Relaxed surfaces of RuIr3Sn8 (Pm-3m)

Miller indices refer to the conventional cell with roughly a = 6.3 Å. A slab's termination, or an adsorbate's site, needn't be the most stable one. Unless it was free, the lattice is the bulk crystal's, which may come from another functional.

A (111) slab (9 Ir, 3 Ru and 24 Sn atoms), relaxed in r2SCAN:
36
Lattice="8.9946 0 0 4.4973 7.7896 0 0 0 23.6261" pbc="T T F"
Sn 0 0 7.235
Sn 4.497 0.003 7.243
Sn 2.251 3.893 7.243
Sn 6.743 3.893 7.243
Ru 8.995 5.193 8.111
Ir 2.252 1.3 8.194
Ir 6.743 1.3 8.194
Ir 4.497 5.189 8.194
Sn 8.995 2.614 9.038
Sn 6.761 6.482 9.038
Sn 11.228 6.482 9.038
Sn 4.497 2.597 9.061
Sn 8.995 5.193 10.828
Sn 2.251 1.3 10.895
Sn 6.744 1.3 10.895
Sn 4.497 5.191 10.895
Ru 4.497 2.597 11.813
Ir 8.995 2.597 11.813
Ir 6.746 6.491 11.813
Ir 11.243 6.491 11.813
Sn 4.497 0.003 12.731
Sn 2.251 3.894 12.731
Sn 6.744 3.894 12.731
Sn 0 0 12.798
Sn 4.497 2.597 14.565
Sn 8.995 2.579 14.589
Sn 6.731 6.5 14.589
Sn 11.259 6.5 14.589
Ir 4.497 0.004 15.432
Ir 2.252 3.893 15.432
Ir 6.743 3.893 15.432
Ru 0 0 15.515
Sn 2.251 1.3 16.383
Sn 6.743 1.3 16.383
Sn 4.497 5.19 16.383
Sn 8.995 5.193 16.391

A (221) slab (15 Ir, 5 Ru and 40 Sn atoms), relaxed in r2SCAN with the first 20 atoms held:
60
Lattice="8.9946 0 0 4.4973 13.4919 0 0 0 25.0303" pbc="T T F"
Ir 2.249 6.746 10.918
Ir 6.746 6.746 10.918
Sn 4.497 8.256 11.44
Sn 2.238 1.506 11.45
Sn 6.757 1.506 11.45
Sn 8.995 8.249 11.46
Ir 4.497 2.998 11.978
Ru 8.995 2.998 11.978
Sn 2.238 4.49 12.505
Sn 6.757 4.49 12.505
Sn 4.497 11.24 12.495
Sn 8.995 11.233 12.515
Ir 6.746 12.742 13.038
Ir 11.243 12.742 13.038
Sn 4.497 0.753 13.58
Sn 8.995 0.76 13.56
Sn 6.757 7.503 13.57
Sn 11.233 7.503 13.57
Ir 4.497 8.995 14.098
Ru 8.995 8.995 14.098
Sn 2.25 2.899 7.288
Sn 6.737 2.899 7.289
Ru 4.494 4.422 7.849
Ir 8.991 4.39 7.937
Sn 2.254 5.877 8.255
Sn 6.737 5.876 8.254
Sn 4.493 12.703 8.296
Sn 8.991 12.709 8.306
Ir 2.248 0.692 8.857
Ir 6.742 0.692 8.858
Sn 4.496 2.207 9.339
Sn 6.739 9.039 9.288
Sn 11.246 9.04 9.287
Sn 8.993 2.16 9.377
Ru 4.496 10.458 9.861
Ir 8.993 10.465 9.888
Sn 4.497 5.244 10.368
Sn 8.994 5.248 10.429
Sn 6.732 11.941 10.404
Sn 11.257 11.941 10.404
Sn 4.498 3.773 14.614
Sn 8.996 3.781 14.596
Sn 6.746 10.476 14.581
Sn 11.245 10.476 14.581
Ir 2.254 5.275 15.131
Ir 6.745 5.275 15.131
Sn 2.268 0.1 15.659
Sn 6.729 0.1 15.659
Sn 4.5 6.71 15.747
Sn 8.998 6.7 15.699
Ru 4.5 1.581 16.194
Ir 8.998 1.567 16.17
Sn 2.252 3.037 16.719
Sn 6.752 3.037 16.718
Sn 8.997 9.895 16.714
Sn 4.5 9.838 16.777
Ir 6.74 11.335 17.072
Ir 11.257 11.335 17.072
Sn 4.502 12.838 17.72
Sn 9 12.845 17.719

A (110) slab (9 Ir, 3 Ru and 24 Sn atoms), relaxed in r2SCAN with the first 12 atoms held:
36
Lattice="6.3602 0 0 0 8.9946 0 0 0 25.6739" pbc="T T F"
Sn 1.583 0 11.729
Sn 4.778 0 11.729
Ir 3.18 2.249 11.718
Sn 1.583 4.497 11.707
Sn 4.778 4.497 11.707
Ir 3.18 6.746 11.718
Ru 0 0 13.967
Sn 1.583 2.238 13.967
Sn 4.778 2.238 13.967
Ir 0 4.497 13.967
Sn 1.583 6.757 13.967
Sn 4.778 6.757 13.967
Sn 1.608 0 7.191
Sn 4.752 0 7.191
Ir 3.18 2.238 7.344
Sn 1.634 4.497 7.254
Sn 4.726 4.497 7.254
Ir 3.18 6.756 7.344
Ru 0 4.497 9.44
Ir 0 0 9.461
Sn 1.571 2.252 9.472
Sn 4.789 2.252 9.472
Sn 1.571 6.742 9.472
Sn 4.789 6.742 9.472
Sn 1.594 0 16.196
Sn 4.766 0 16.196
Ir 3.18 2.253 16.219
Ir 3.18 6.742 16.219
Sn 1.576 4.497 16.252
Sn 4.784 4.497 16.252
Ir 0 0 18.324
Ru 0 4.497 18.405
Sn 1.559 2.252 18.472
Sn 4.801 2.252 18.472
Sn 1.559 6.743 18.472
Sn 4.801 6.743 18.472
